Relaxed structures from a DFT study of gaseous RuH2Cl2; name: dichlorodihydridoruthenium

They can include metastable forms and fragments. An ion may have rearranged or come apart. Learned potentials proposed many of the starting structures.

The neutral form of RuH2Cl2 (2 Cl, 2 H and 1 Ru atoms, triplet), relaxed in ωB97X-D3(BJ):
5
pbc="F F F"
Ru 0.246 -0.249 -0.092
H -0.32 1.062 -0.652
H -0.743 0.014 1.051
Cl 1.941 0.706 0.917
Cl -1.124 -1.533 -1.224

The cation of RuH2Cl2 (2 Cl, 2 H and 1 Ru atoms, charge +1, quartet), relaxed in ωB97X-D3(BJ):
5
pbc="F F F"
Ru 0.096 -0.779 -0.291
H -0.694 0.454 -0.787
H 0.322 1.659 1.403
Cl 0.877 0.521 1.656
Cl -0.601 -1.854 -1.982

The anion of RuH2Cl2 (2 Cl, 2 H and 1 Ru atoms, charge -1, doublet), relaxed in ωB97X-D3(BJ):
5
pbc="F F F"
Ru 0.269 -0.259 -0.132
H -0.452 1.06 -0.437
H -0.711 0.058 1.005
Cl 2.1 0.732 0.885
Cl -1.208 -1.591 -1.322
